Relaxed point defects in Mg4Se3S (R3m)

Each is one defect in a periodic cell, named by the atoms that it adds and removes. Nearby atoms may have rearranged, and its site needn't be the most stable one. Unless it was free, the lattice is the bulk crystal's, which may come from another functional.

Ti in place of one Mg atom (Mg27S7Se21Ti, charge +2), loosely relaxed in r2SCAN+rVV10:
56
Lattice="-10.3502 -3.5854 0 -8.2802 7.1708 0 -2.07 -1.1951 -13.5403" pbc="T T T"
Mg -12.415 -4.774 -13.524
Mg -14.496 -1.203 -13.522
Mg -10.348 -1.202 -13.538
Mg -6.224 -1.187 -13.504
Mg -16.55 2.384 -13.509
Mg -12.416 2.373 -13.503
Mg -8.29 2.403 -13.499
S -10.339 -3.589 -12.817
S -16.556 -0.001 -12.798
S -12.42 -0.018 -12.814
S -8.292 0.007 -12.809
S -4.143 -0.018 -12.786
S -14.471 3.593 -12.782
S -10.373 3.604 -12.773
Mg -10.333 -3.584 -10.39
Mg -16.557 -0.003 -10.374
Mg -12.424 -0.028 -10.388
Mg -8.295 0.012 -10.386
Mg -4.146 0.077 -10.373
Mg -14.561 3.536 -10.366
Mg -10.278 3.554 -10.362
Se -12.406 -2.413 -9.464
Se -8.276 -2.369 -9.466
Se -14.477 1.178 -9.455
Se -10.373 1.191 -9.472
Se -6.222 1.192 -9.457
Se -8.268 4.794 -9.453
Se -12.423 4.779 -9.302
Mg -8.349 -2.421 -6.94
Mg -12.437 -2.319 -6.938
Mg -14.581 1.197 -6.925
Mg -10.279 1.166 -6.948
Mg -6.162 1.275 -6.93
Mg -8.228 4.706 -6.925
Ti -12.422 4.775 -6.877
Se -6.101 -1.253 -6.042
Se -14.469 -1.157 -5.969
Se -10.365 -1.188 -5.997
Se -16.599 2.411 -5.978
Se -8.26 2.351 -5.982
Se -12.415 2.501 -6.046
Se -10.454 5.907 -6.033
Mg -10.356 -1.196 -3.418
Mg -16.582 2.381 -3.397
Mg -8.254 2.377 -3.401
Mg -4.155 2.42 -3.389
Mg -6.19 -1.21 -3.33
Mg -12.413 2.399 -3.329
Mg -10.37 5.962 -3.321
Se -10.368 -3.581 -2.563
Se -12.415 0.004 -2.559
Se -8.272 -0.018 -2.578
Se -14.496 3.572 -2.55
Se -4.141 0.022 -2.545
Se -10.33 3.572 -2.544
Se -6.22 3.596 -2.522

Ti in place of one Mg atom (Mg27S7Se21Ti, atomic moments summing to 1.6 μB), relaxed in r2SCAN+rVV10:
56
Lattice="-10.3502 -3.5854 0 -8.2802 7.1708 0 -2.07 -1.1951 -13.5403" pbc="T T T"
Mg -14.497 -1.178 -13.524
Mg -10.351 -1.179 -13.523
Mg -6.224 -1.194 -13.525
Mg -16.546 2.392 -13.524
Mg -12.43 2.38 -13.523
Mg -8.269 2.38 -13.524
Ti -10.351 5.972 -13.488
S -10.316 -3.563 -12.779
S -16.564 0.007 -12.789
S -12.423 0 -12.785
S -8.283 0 -12.785
S -4.175 0.025 -12.78
S -10.348 3.541 -12.775
S -14.485 3.591 -12.79
Mg -10.347 -3.581 -10.335
Mg -16.562 0.004 -10.346
Mg -12.425 0.002 -10.342
Mg -8.282 0 -10.343
Mg -4.146 0.006 -10.337
Mg -14.49 3.588 -10.346
Mg -10.35 3.576 -10.332
Se -12.421 -2.387 -9.453
Se -8.276 -2.386 -9.452
Se -14.492 1.2 -9.454
Se -6.215 1.202 -9.454
Se -12.419 4.784 -9.455
Se -8.281 4.783 -9.453
Se -10.351 1.189 -9.448
Mg -12.421 -2.389 -6.89
Mg -8.28 -2.39 -6.889
Mg -14.492 1.196 -6.889
Mg -10.351 1.193 -6.886
Mg -6.21 1.194 -6.891
Mg -12.421 4.781 -6.891
Mg -8.281 4.779 -6.889
Se -14.49 -1.193 -6.005
Se -10.349 -1.196 -6.002
Se -6.209 -1.194 -6.004
Se -16.561 2.392 -6.004
Se -12.42 2.392 -6.004
Se -8.279 2.39 -6.004
Se -10.349 5.978 -6.006
Mg -10.351 -1.187 -3.439
Mg -6.212 -1.196 -3.439
Mg -16.552 2.385 -3.441
Mg -12.42 2.39 -3.44
Mg -8.28 2.39 -3.439
Mg -4.14 2.39 -3.44
Mg -10.36 5.969 -3.444
Se -10.35 -3.587 -2.564
Se -12.422 0.003 -2.549
Se -8.278 0.003 -2.549
Se -4.142 0.002 -2.55
Se -14.487 3.587 -2.549
Se -10.35 3.583 -2.548
Se -6.208 3.583 -2.549

Ti in place of one Mg atom (Mg27S7Se21Ti, charge -2, atomic moments summing to 1.6 μB), relaxed in r2SCAN+rVV10:
56
Lattice="-10.3502 -3.5854 0 -8.2802 7.1708 0 -2.07 -1.1951 -13.5403" pbc="T T T"
Mg -14.522 -1.179 -13.509
Mg -10.342 -1.158 -13.497
Mg -6.259 -1.209 -13.526
Mg -12.434 2.348 -13.519
Mg -16.517 2.396 -13.512
Mg -8.26 2.358 -13.521
Ti -10.349 5.97 -13.099
S -10.21 -3.508 -12.887
S -4.283 0.062 -12.886
S -10.352 3.424 -12.884
S -16.571 0.012 -12.779
S -12.44 -0.017 -12.771
S -8.283 0.001 -12.787
S -14.469 3.584 -12.773
Mg -10.844 -3.858 -10.537
Mg -3.648 -0.289 -10.538
Mg -10.339 4.15 -10.53
Mg -16.491 -0.155 -10.308
Mg -8.278 0.011 -10.308
Mg -12.322 0.147 -10.302
Mg -14.662 3.625 -10.301
Se -8.53 -2.423 -9.534
Se -6.036 1.011 -9.546
Se -14.496 1.21 -9.464
Se -10.269 1.441 -9.539
Se -12.426 -2.183 -9.337
Se -12.588 4.686 -9.331
Se -8.092 4.695 -9.333
Mg -8.321 -2.395 -6.997
Mg -10.332 1.213 -7.002
Mg -6.187 1.166 -7.009
Mg -14.512 1.204 -6.91
Mg -12.41 -2.346 -6.841
Mg -12.441 4.779 -6.837
Mg -8.246 4.768 -6.839
Se -14.525 -1.187 -5.987
Se -10.327 -1.157 -5.964
Se -6.256 -1.198 -6.003
Se -12.406 2.358 -6.012
Se -8.25 2.354 -6.008
Se -10.337 5.989 -5.963
Se -16.551 2.43 -5.943
Mg -12.412 2.364 -3.471
Mg -8.277 2.384 -3.453
Mg -10.34 -1.232 -3.391
Mg -6.244 -1.206 -3.448
Mg -16.59 2.428 -3.374
Mg -4.15 2.382 -3.434
Mg -10.312 5.997 -3.383
Se -12.424 -0.003 -2.553
Se -4.167 -0.018 -2.57
Se -14.458 3.573 -2.555
Se -10.36 3.571 -2.568
Se -6.205 3.588 -2.561
Se -8.283 0.019 -2.533
Se -10.351 -3.578 -2.392

Ti in place of one Mg atom (Mg27S7Se21Ti, charge -4, atomic moments summing to 1.5 μB), loosely relaxed in r2SCAN+rVV10:
56
Lattice="-10.3502 -3.5854 0 -8.2802 7.1708 0 -2.07 -1.1951 -13.5403" pbc="T T T"
Mg -8.258 2.352 -13.479
Mg -12.334 2.554 -13.491
Ti -12.396 -4.342 -13.233
S -9.952 -3.672 -12.861
S -4.534 -0.134 -12.866
S -10.262 3.684 -12.922
S -16.425 -0.186 -12.828
S -8.527 -0.023 -12.817
S -14.49 3.568 -12.801
S -12.44 0.274 -12.672
Mg -10.863 -3.736 -10.593
Mg -3.613 -0.177 -10.607
Mg -10.316 4.237 -10.57
Mg -16.464 -0.121 -10.396
Mg -8.309 0.067 -10.382
Mg -12.311 0.281 -10.265
Mg -14.691 3.683 -10.348
Se -6.061 1.066 -9.554
Se -8.529 -2.339 -9.5
Se -10.237 1.526 -9.474
Se -14.528 1.285 -9.443
Se -12.576 4.75 -9.421
Se -8.072 4.77 -9.41
Se -12.417 -2.052 -9.265
Mg -8.399 -2.333 -6.953
Mg -6.191 1.183 -7.03
Mg -10.313 1.139 -6.948
Mg -14.511 1.216 -6.909
Mg -12.426 4.787 -6.935
Mg -8.252 4.783 -6.917
Mg -12.339 -2.245 -6.767
Se -6.237 -1.206 -6.071
Se -12.393 2.385 -6.056
Se -14.545 -1.174 -5.984
Se -16.561 2.438 -5.987
Se -8.242 2.393 -6.025
Se -10.342 6.011 -6.037
Se -10.304 -1.131 -5.757
Mg -6.234 -1.23 -3.513
Mg -12.405 2.335 -3.505
Mg -8.274 2.387 -3.458
Mg -10.329 5.954 -3.451
Mg -4.193 2.347 -3.426
Mg -16.557 2.384 -3.418
Se -4.168 -0.064 -2.612
Se -12.54 0.018 -2.59
Se -8.155 0.057 -2.567
Se -14.442 3.554 -2.613
Se -10.369 3.553 -2.577
Se -6.219 3.574 -2.55
Mg -10.338 -1.251 -2.548
Se -18.629 3.42 -2.474
Mg -11.941 -0.34 -0.02
Mg -8.773 -0.278 -0.012
Mg -4.463 -0.052 -0.004
Mg -14.311 3.356 -0.001

Ti in place of one Mg atom (Mg27S7Se21Ti, charge -3, atomic moments summing to 1.9 μB), relaxed in r2SCAN+rVV10:
56
Lattice="-10.3502 -3.5854 0 -8.2802 7.1708 0 -2.07 -1.1951 -13.5403" pbc="T T T"
Mg -14.505 -1.258 -13.507
Mg -10.382 -1.203 -13.509
Mg -6.32 -1.222 -13.503
Mg -16.48 2.349 -13.526
Mg -12.427 2.346 -13.499
Mg -8.295 2.376 -13.506
Ti -12.35 -4.69 -13.075
S -10.115 -3.516 -12.881
S -4.349 0.014 -12.891
S -10.373 3.464 -12.911
S -16.559 -0.027 -12.789
S -12.451 -0.036 -12.773
S -8.346 0.014 -12.792
S -14.47 3.564 -12.771
Mg -3.618 -0.278 -10.577
Mg -10.327 4.192 -10.57
Mg -10.847 -3.843 -10.546
Mg -16.491 -0.158 -10.32
Mg -8.287 0.023 -10.32
Mg -12.323 0.155 -10.313
Mg -14.662 3.635 -10.311
Se -8.528 -2.409 -9.523
Se -6.04 1.012 -9.545
Se -14.5 1.214 -9.467
Se -10.276 1.456 -9.543
Se -12.429 -2.159 -9.309
Se -12.584 4.697 -9.342
Se -8.08 4.695 -9.326
Mg -8.321 -2.386 -6.991
Mg -10.334 1.204 -7.012
Mg -6.198 1.167 -7.015
Mg -14.516 1.2 -6.917
Mg -12.439 4.776 -6.853
Mg -12.42 -2.342 -6.822
Mg -8.249 4.766 -6.837
Se -14.54 -1.185 -5.974
Se -10.33 -1.156 -5.955
Se -6.25 -1.199 -6
Se -16.549 2.432 -5.95
Se -12.406 2.354 -6.016
Se -8.26 2.352 -6.004
Se -10.343 5.987 -5.955
Mg -12.403 2.356 -3.468
Mg -10.325 -1.245 -3.371
Mg -6.247 -1.21 -3.44
Mg -16.605 2.432 -3.375
Mg -8.276 2.41 -3.445
Mg -4.143 2.366 -3.415
Mg -10.285 6.009 -3.357
Se -12.416 -0.01 -2.56
Se -4.17 -0.034 -2.563
Se -14.453 3.56 -2.574
Se -10.366 3.574 -2.561
Se -6.193 3.59 -2.557
Se -8.276 0.038 -2.548
Se -10.329 -3.568 -2.379

Ti in place of one Mg atom (Mg27S7Se21Ti, charge -1, atomic moments summing to 1.9 μB), relaxed in r2SCAN+rVV10:
56
Lattice="-10.3502 -3.5854 0 -8.2802 7.1708 0 -2.07 -1.1951 -13.5403" pbc="T T T"
Mg -14.526 -1.177 -13.53
Mg -10.346 -1.162 -13.53
Mg -6.252 -1.201 -13.529
Mg -12.435 2.347 -13.528
Mg -16.526 2.405 -13.532
Mg -8.266 2.366 -13.535
Ti -10.355 5.968 -13.172
S -10.231 -3.51 -12.844
S -16.576 0.02 -12.796
S -12.442 -0.023 -12.788
S -8.289 0.002 -12.792
S -4.269 0.064 -12.831
S -10.355 3.437 -12.835
S -14.47 3.586 -12.787
Mg -10.559 -3.702 -10.454
Mg -3.957 -0.112 -10.435
Mg -10.361 3.808 -10.44
Mg -16.54 -0.075 -10.343
Mg -8.289 0.001 -10.335
Mg -12.381 0.061 -10.335
Mg -14.574 3.602 -10.331
Se -8.415 -2.418 -9.503
Se -6.128 1.105 -9.502
Se -14.502 1.198 -9.462
Se -10.322 1.315 -9.495
Se -12.424 -2.304 -9.396
Se -12.501 4.743 -9.386
Se -8.21 4.736 -9.401
Mg -12.41 -2.374 -6.859
Mg -8.299 -2.396 -6.95
Mg -14.504 1.199 -6.9
Mg -10.341 1.194 -6.941
Mg -6.201 1.182 -6.949
Mg -8.266 4.78 -6.865
Mg -12.422 4.783 -6.849
Se -14.504 -1.193 -6.003
Se -10.333 -1.183 -5.973
Se -6.233 -1.197 -6.01
Se -16.557 2.412 -5.968
Se -12.413 2.373 -6.015
Se -8.266 2.376 -6.015
Se -10.335 5.985 -5.963
Mg -12.405 2.38 -3.462
Mg -8.271 2.399 -3.453
Mg -10.332 -1.228 -3.395
Mg -6.211 -1.194 -3.448
Mg -16.578 2.425 -3.393
Mg -4.135 2.392 -3.442
Mg -10.304 6.001 -3.384
Se -12.412 0.003 -2.562
Se -8.267 0.021 -2.559
Se -4.143 0 -2.563
Se -14.459 3.586 -2.565
Se -10.347 3.582 -2.564
Se -6.197 3.592 -2.566
Se -10.337 -3.579 -2.402

Ti in place of one Mg atom (Mg27S7Se21Ti, charge +1, atomic moments summing to 0.9 μB), loosely relaxed in r2SCAN+rVV10:
56
Lattice="-10.3502 -3.5854 0 -8.2802 7.1708 0 -2.07 -1.1951 -13.5403" pbc="T T T"
S -10.355 -3.581 -12.811
S -16.556 -0.003 -12.805
S -12.423 -0.006 -12.802
S -8.288 0.004 -12.798
S -4.137 -0.002 -12.802
S -14.463 3.601 -12.759
S -10.343 3.588 -12.799
Mg -10.391 -3.597 -10.385
Mg -16.609 -0.007 -10.378
Mg -12.394 -0.01 -10.377
Mg -8.251 0.024 -10.371
Mg -4.151 0.033 -10.375
Mg -10.316 3.539 -10.371
Ti -14.503 3.56 -10.377
Se -12.432 -2.384 -9.462
Se -8.243 -2.438 -9.467
Se -14.511 1.231 -9.456
Se -10.334 1.163 -9.453
Se -12.455 4.747 -9.515
Se -8.296 4.794 -9.457
Se -6.202 1.211 -9.442
Mg -12.421 -2.396 -6.891
Mg -10.333 1.182 -6.879
Mg -6.215 1.207 -6.87
Mg -12.432 4.766 -6.87
Mg -8.289 4.773 -6.883
Mg -8.264 -2.399 -6.843
Mg -14.48 1.194 -6.831
Se -14.483 -1.199 -6.012
Se -10.343 -1.211 -6.026
Se -6.201 -1.189 -6.011
Se -16.561 2.381 -6.012
Se -12.402 2.384 -6.009
Se -8.282 2.394 -5.997
Se -10.363 5.969 -6.029
Mg -10.346 -1.204 -3.452
Mg -10.35 5.976 -3.454
Mg -6.216 -1.191 -3.439
Mg -16.555 2.386 -3.437
Mg -12.418 2.378 -3.436
Mg -8.285 2.397 -3.431
Mg -4.14 2.386 -3.442
Se -10.347 -3.591 -2.568
Se -12.416 -0.011 -2.564
Se -8.284 0.004 -2.563
Se -4.139 -0.008 -2.557
Se -10.361 3.595 -2.553
Se -6.206 3.584 -2.558
Se -14.479 3.59 -2.55
Mg -12.419 -0.006 -0.009
Mg -8.284 0.001 -0.009
Mg -0.004 -0.002 -0.011
Mg -4.145 0.067 -0.014
Mg -14.534 3.561 -0.003
Mg -10.294 3.553 -0.011
Mg -6.21 3.587 -0.006

Ti in place of one Mg atom (Mg27S7Se21Ti, charge +2), loosely relaxed in HSE06:
56
Lattice="-10.3502 -3.5854 0 -8.2802 7.1708 0 -2.07 -1.1951 -13.5403" pbc="T T T"
Ti -2.072 -1.195 -13.515
S -3.973 -0.098 -12.856
S -10.342 3.775 -12.859
S -10.52 -3.679 -12.849
S -16.527 -0.035 -12.777
S -8.29 0.005 -12.8
S -12.41 0.053 -12.77
S -14.539 3.585 -12.772
Mg -10.39 -3.606 -10.264
Mg -16.531 -0.015 -10.319
Mg -12.432 0.039 -10.31
Mg -8.286 0.003 -10.341
Mg -4.1 -0.025 -10.271
Mg -14.516 3.577 -10.313
Mg -10.345 3.622 -10.271
Se -12.421 -2.36 -9.454
Se -8.314 -2.389 -9.489
Se -10.342 1.222 -9.486
Se -6.188 1.168 -9.506
Se -12.431 4.768 -9.454
Se -8.256 4.768 -9.454
Se -14.499 1.208 -9.43
Mg -12.435 -2.376 -6.87
Mg -8.279 -2.384 -6.902
Mg -14.504 1.213 -6.861
Mg -10.357 1.188 -6.897
Mg -6.203 1.185 -6.918
Mg -12.406 4.775 -6.868
Mg -8.274 4.763 -6.869
Se -14.506 -1.185 -6.01
Se -10.349 -1.207 -5.988
Se -6.203 -1.198 -6.024
Se -16.584 2.414 -5.97
Se -12.414 2.388 -5.995
Se -8.276 2.369 -6.024
Se -10.329 5.988 -5.981
Mg -6.193 -1.19 -3.478
Mg -10.354 -1.106 -3.456
Mg -8.278 2.363 -3.478
Mg -4.16 2.4 -3.468
Mg -16.48 2.354 -3.441
Mg -12.415 2.387 -3.449
Mg -10.427 5.923 -3.448
Se -12.436 -0.009 -2.537
Se -8.264 -0.021 -2.542
Se -4.135 0.021 -2.543
Se -14.479 3.604 -2.533
Se -10.328 3.57 -2.535
Se -6.235 3.582 -2.543
Se -10.352 -3.585 -2.342
Mg -4.217 -0.059 -0.02
Mg -12.366 0.079 -0.012
Mg -8.309 0.097 -0.019
Mg -14.451 3.505 -0.008
Mg -10.446 3.6 -0.01
Mg -6.12 3.56 -0.021

Ti in place of one Mg atom (Mg27S7Se21Ti, charge +1, atomic moments summing to 0.9 μB), relaxed in HSE06:
56
Lattice="-10.3502 -3.5854 0 -8.2802 7.1708 0 -2.07 -1.1951 -13.5403" pbc="T T T"
Mg -14.464 -1.155 -13.527
Mg -10.366 -1.154 -13.532
Mg -6.25 -1.22 -13.539
Ti -2.076 -1.191 -13.512
Mg -16.535 2.36 -13.529
Mg -12.461 2.401 -13.536
S -10.423 -3.629 -12.816
S -16.55 -0.011 -12.788
S -12.414 0.034 -12.785
S -8.287 0.006 -12.797
S -4.074 -0.04 -12.822
S -14.504 3.593 -12.779
S -10.342 3.671 -12.814
Mg -10.371 -3.587 -10.311
Mg -16.545 -0.006 -10.336
Mg -12.429 0.016 -10.333
Mg -8.285 0.001 -10.346
Mg -4.12 -0.003 -10.316
Mg -14.505 3.583 -10.327
Mg -10.346 3.595 -10.306
Se -8.297 -2.387 -9.469
Se -10.349 1.202 -9.471
Se -6.2 1.184 -9.482
Se -12.422 4.781 -9.466
Se -8.269 4.78 -9.462
Se -12.42 -2.372 -9.445
Se -14.495 1.203 -9.442
Mg -12.427 -2.383 -6.875
Mg -8.28 -2.387 -6.894
Mg -14.498 1.205 -6.874
Mg -10.353 1.19 -6.894
Mg -6.209 1.188 -6.905
Mg -12.411 4.776 -6.886
Mg -8.28 4.771 -6.882
Se -14.5 -1.19 -6.009
Se -10.348 -1.201 -5.992
Se -6.202 -1.198 -6.012
Se -16.573 2.403 -5.985
Se -12.416 2.39 -6
Se -8.278 2.38 -6.013
Se -10.341 5.981 -5.989
Mg -6.203 -1.191 -3.453
Mg -8.281 2.375 -3.455
Mg -4.145 2.392 -3.455
Mg -10.353 -1.159 -3.442
Mg -16.527 2.372 -3.434
Mg -12.422 2.382 -3.443
Mg -10.382 5.95 -3.438
Se -10.351 -3.583 -2.46
Se -12.426 -0.008 -2.533
Se -8.275 -0.012 -2.538
Se -4.134 0.01 -2.542
Se -14.488 3.595 -2.536
Se -10.347 3.573 -2.543
Se -6.215 3.578 -2.549
Mg -6.17 3.574 -0.003

Ti in place of one Mg atom (Mg27S7Se21Ti, atomic moments summing to 1.7 μB), relaxed in HSE06:
56
Lattice="-10.3502 -3.5854 0 -8.2802 7.1708 0 -2.07 -1.1951 -13.5403" pbc="T T T"
Mg -14.506 -1.184 -13.516
Mg -10.348 -1.183 -13.515
Mg -6.223 -1.194 -13.517
Mg -16.548 2.403 -13.517
Mg -12.419 2.376 -13.516
Mg -8.271 2.381 -13.517
Ti -10.354 5.973 -13.503
S -10.322 -3.565 -12.784
S -16.567 0.016 -12.797
S -12.428 -0.008 -12.796
S -8.282 0.001 -12.792
S -4.174 0.021 -12.784
S -10.345 3.546 -12.782
S -14.476 3.588 -12.798
Mg -16.565 0.005 -10.353
Mg -12.424 -0.002 -10.352
Mg -8.282 0 -10.35
Mg -14.488 3.588 -10.355
Mg -10.339 -3.576 -10.343
Mg -4.154 0.009 -10.344
Mg -10.35 3.569 -10.341
Se -12.421 -2.392 -9.46
Se -14.49 1.199 -9.462
Se -6.219 1.205 -9.45
Se -12.416 4.785 -9.463
Se -8.284 4.786 -9.46
Se -8.269 -2.384 -9.448
Se -10.353 1.185 -9.448
Mg -12.421 -2.391 -6.892
Mg -8.279 -2.39 -6.885
Mg -14.49 1.195 -6.894
Mg -10.351 1.194 -6.885
Mg -6.213 1.196 -6.887
Mg -12.422 4.78 -6.896
Mg -8.281 4.781 -6.892
Se -14.489 -1.193 -6
Se -10.35 -1.194 -6.001
Se -6.207 -1.193 -5.998
Se -16.558 2.39 -6.003
Se -12.42 2.393 -6.001
Se -8.281 2.394 -5.997
Se -10.353 5.975 -6.004
Mg -10.351 -1.194 -3.437
Mg -6.214 -1.195 -3.432
Mg -16.558 2.388 -3.439
Mg -12.421 2.39 -3.435
Mg -8.28 2.391 -3.431
Mg -4.139 2.388 -3.434
Mg -10.354 5.972 -3.44
Se -10.35 -3.586 -2.561
Se -12.419 0.001 -2.542
Se -8.283 0.002 -2.54
Se -4.14 -0.001 -2.543
Se -14.489 3.586 -2.542
Se -10.351 3.586 -2.542
Se -6.206 3.587 -2.542

Ti in place of one Mg atom (Mg27S7Se21Ti, charge -1, atomic moments summing to 2 μB), relaxed in HSE06:
56
Lattice="-10.3502 -3.5854 0 -8.2802 7.1708 0 -2.07 -1.1951 -13.5403" pbc="T T T"
Mg -14.533 -1.18 -13.523
Mg -10.342 -1.163 -13.521
Mg -6.251 -1.201 -13.527
Mg -12.422 2.345 -13.526
Mg -16.524 2.415 -13.525
Mg -8.264 2.364 -13.529
Ti -10.358 5.972 -13.182
S -10.237 -3.513 -12.847
S -16.579 0.031 -12.794
S -12.445 -0.027 -12.788
S -8.285 0.002 -12.786
S -4.269 0.062 -12.836
S -10.348 3.443 -12.835
S -14.457 3.583 -12.787
Mg -10.562 -3.702 -10.456
Mg -3.948 -0.114 -10.443
Mg -10.355 3.814 -10.442
Mg -16.539 -0.078 -10.34
Mg -8.291 0 -10.329
Mg -12.378 0.061 -10.334
Mg -14.579 3.605 -10.332
Se -8.418 -2.42 -9.497
Se -6.124 1.101 -9.506
Se -14.5 1.2 -9.469
Se -10.323 1.321 -9.498
Se -12.422 -2.304 -9.398
Se -12.499 4.742 -9.398
Se -8.207 4.74 -9.402
Mg -6.201 1.182 -6.955
Mg -12.409 -2.373 -6.859
Mg -8.3 -2.396 -6.945
Mg -14.504 1.199 -6.905
Mg -10.34 1.195 -6.947
Mg -12.425 4.782 -6.86
Mg -8.265 4.779 -6.864
Se -14.505 -1.192 -6.001
Se -10.333 -1.178 -5.976
Se -6.232 -1.194 -6.009
Se -16.553 2.409 -5.969
Se -12.412 2.373 -6.016
Se -8.266 2.374 -6.012
Se -10.342 5.982 -5.968
Mg -12.409 2.381 -3.461
Mg -10.337 -1.241 -3.4
Mg -6.219 -1.195 -3.446
Mg -16.592 2.43 -3.394
Mg -8.27 2.397 -3.449
Mg -4.135 2.389 -3.438
Mg -10.296 6.005 -3.387
Se -12.409 0.002 -2.557
Se -8.28 0.015 -2.552
Se -4.142 -0.008 -2.563
Se -14.468 3.584 -2.559
Se -10.349 3.585 -2.563
Se -6.196 3.598 -2.563
Se -10.339 -3.577 -2.394

Ti in place of one Mg atom (Mg27S7Se21Ti, charge -2, atomic moments summing to 1.6 μB), relaxed in HSE06:
56
Lattice="-10.3502 -3.5854 0 -8.2802 7.1708 0 -2.07 -1.1951 -13.5403" pbc="T T T"
Mg -14.53 -1.183 -13.505
Mg -10.339 -1.157 -13.495
Mg -6.262 -1.208 -13.517
Mg -12.423 2.344 -13.514
Mg -16.518 2.408 -13.507
Mg -8.257 2.355 -13.512
Ti -10.352 5.973 -13.128
S -10.214 -3.505 -12.889
S -4.286 0.061 -12.892
S -10.346 3.425 -12.887
S -16.572 0.025 -12.777
S -12.445 -0.024 -12.771
S -8.284 0 -12.771
S -14.458 3.579 -12.772
Mg -10.856 -3.866 -10.541
Mg -3.639 -0.296 -10.544
Mg -10.338 4.162 -10.536
Mg -16.493 -0.164 -10.304
Mg -8.278 0.011 -10.288
Mg -12.314 0.147 -10.299
Mg -14.669 3.628 -10.298
Se -8.54 -2.428 -9.538
Se -6.026 1.004 -9.548
Se -14.494 1.208 -9.476
Se -10.269 1.453 -9.543
Se -12.427 -2.184 -9.335
Se -12.588 4.685 -9.332
Se -8.093 4.694 -9.33
Mg -8.318 -2.392 -7.006
Mg -10.33 1.207 -7.015
Mg -6.194 1.169 -7.019
Mg -14.51 1.202 -6.921
Mg -12.406 -2.343 -6.837
Mg -12.45 4.776 -6.838
Mg -8.243 4.765 -6.835
Se -14.529 -1.189 -5.985
Se -10.319 -1.153 -5.963
Se -6.26 -1.19 -5.997
Se -8.256 2.349 -6.002
Se -12.403 2.354 -6.011
Se -10.343 5.985 -5.968
Se -16.542 2.432 -5.946
Mg -12.413 2.367 -3.469
Mg -10.343 -1.244 -3.395
Mg -6.244 -1.205 -3.444
Mg -16.6 2.433 -3.377
Mg -8.275 2.389 -3.448
Mg -4.147 2.379 -3.431
Mg -10.303 6.002 -3.389
Se -12.419 -0.003 -2.551
Se -4.159 -0.024 -2.566
Se -14.465 3.572 -2.552
Se -10.36 3.579 -2.565
Se -6.2 3.595 -2.556
Se -8.292 0.018 -2.536
Se -10.352 -3.579 -2.389

Ti in place of one Mg atom (Mg27S7Se21Ti, charge -4, atomic moments summing to 1.6 μB), relaxed in HSE06:
56
Lattice="-10.3502 -3.5854 0 -8.2802 7.1708 0 -2.07 -1.1951 -13.5403" pbc="T T T"
Mg -6.52 -1.24 -13.525
Mg -16.392 2.181 -13.525
Mg -8.253 2.347 -13.467
Mg -12.324 2.537 -13.482
Ti -12.4 -4.367 -13.265
S -9.967 -3.656 -12.851
S -4.522 -0.116 -12.861
S -10.256 3.674 -12.946
S -16.437 -0.163 -12.83
S -8.518 -0.022 -12.808
S -14.472 3.57 -12.8
S -12.445 0.266 -12.66
Mg -10.876 -3.753 -10.59
Mg -3.605 -0.196 -10.606
Mg -10.313 4.266 -10.602
Mg -16.47 -0.135 -10.399
Mg -8.313 0.06 -10.369
Mg -12.302 0.285 -10.253
Mg -14.698 3.68 -10.346
Se -6.059 1.055 -9.553
Se -8.535 -2.352 -9.508
Se -10.232 1.537 -9.478
Se -14.531 1.279 -9.449
Se -12.575 4.741 -9.425
Se -8.074 4.766 -9.404
Se -12.426 -2.059 -9.279
Mg -8.402 -2.318 -6.967
Mg -10.309 1.125 -6.967
Mg -6.205 1.187 -7.037
Mg -14.508 1.213 -6.915
Mg -12.433 4.786 -6.935
Mg -8.25 4.787 -6.907
Mg -12.326 -2.239 -6.78
Se -6.238 -1.199 -6.065
Se -12.386 2.382 -6.055
Se -14.545 -1.182 -5.994
Se -16.551 2.448 -5.994
Se -8.253 2.395 -6.021
Se -10.349 6.014 -6.043
Se -10.296 -1.126 -5.768
Mg -6.225 -1.226 -3.508
Mg -12.41 2.348 -3.503
Mg -8.272 2.397 -3.459
Mg -10.33 5.951 -3.459
Mg -4.197 2.343 -3.436
Mg -16.556 2.381 -3.424
Se -4.157 -0.064 -2.598
Se -12.546 0.022 -2.599
Se -8.16 0.058 -2.578
Se -14.451 3.561 -2.599
Se -10.368 3.557 -2.569
Mg -10.343 -1.263 -2.471
Se -18.63 3.399 -2.47
Se -6.216 3.578 -2.543
Mg -11.937 -0.333 -0.03
Mg -8.776 -0.274 -0.019

Ti in place of one Mg atom (Mg27S7Se21Ti, charge -3, atomic moments summing to 1.9 μB), relaxed in HSE06:
56
Lattice="-10.3502 -3.5854 0 -8.2802 7.1708 0 -2.07 -1.1951 -13.5403" pbc="T T T"
Mg -14.279 -1.391 -13.51
Mg -10.587 -1.359 -13.501
Mg -6.446 -1.262 -13.503
Mg -16.411 2.229 -13.503
Mg -8.263 2.337 -13.477
Mg -12.338 2.452 -13.482
Ti -12.412 -4.448 -13.173
S -10.281 3.608 -12.96
S -4.481 -0.062 -12.851
S -10.014 -3.624 -12.849
S -16.459 -0.137 -12.817
S -8.463 -0.041 -12.806
S -14.45 3.545 -12.778
S -12.439 0.12 -12.725
Mg -10.861 -3.801 -10.559
Mg -3.626 -0.237 -10.566
Mg -10.328 4.284 -10.624
Mg -16.482 -0.165 -10.356
Mg -8.309 0.021 -10.336
Mg -12.311 0.212 -10.281
Mg -14.672 3.639 -10.316
Se -8.52 -2.397 -9.506
Se -6.066 1.022 -9.533
Se -14.517 1.228 -9.454
Se -10.256 1.486 -9.523
Se -12.573 4.707 -9.377
Se -8.088 4.718 -9.384
Se -12.427 -2.119 -9.298
Mg -8.334 -2.379 -6.977
Mg -10.327 1.191 -7.004
Mg -6.208 1.173 -7.01
Mg -14.514 1.198 -6.908
Mg -12.44 4.775 -6.884
Mg -8.254 4.769 -6.886
Mg -12.394 -2.316 -6.808
Se -14.54 -1.192 -5.964
Se -6.245 -1.203 -6.005
Se -12.402 2.362 -6.017
Se -8.261 2.371 -5.995
Se -10.344 5.99 -5.983
Se -10.316 -1.146 -5.891
Se -16.559 2.423 -5.95
Mg -12.406 2.355 -3.47
Mg -6.241 -1.227 -3.448
Mg -16.595 2.404 -3.375
Mg -8.271 2.386 -3.434
Mg -4.16 2.36 -3.408
Mg -10.31 5.982 -3.396
Mg -10.339 -1.239 -3.262
Se -12.447 -0.004 -2.559
Se -4.17 -0.048 -2.563
Se -14.456 3.547 -2.561
Se -10.358 3.568 -2.552
Se -8.252 0.02 -2.539
Se -6.204 3.576 -2.535
Se -10.353 -3.614 -2.429
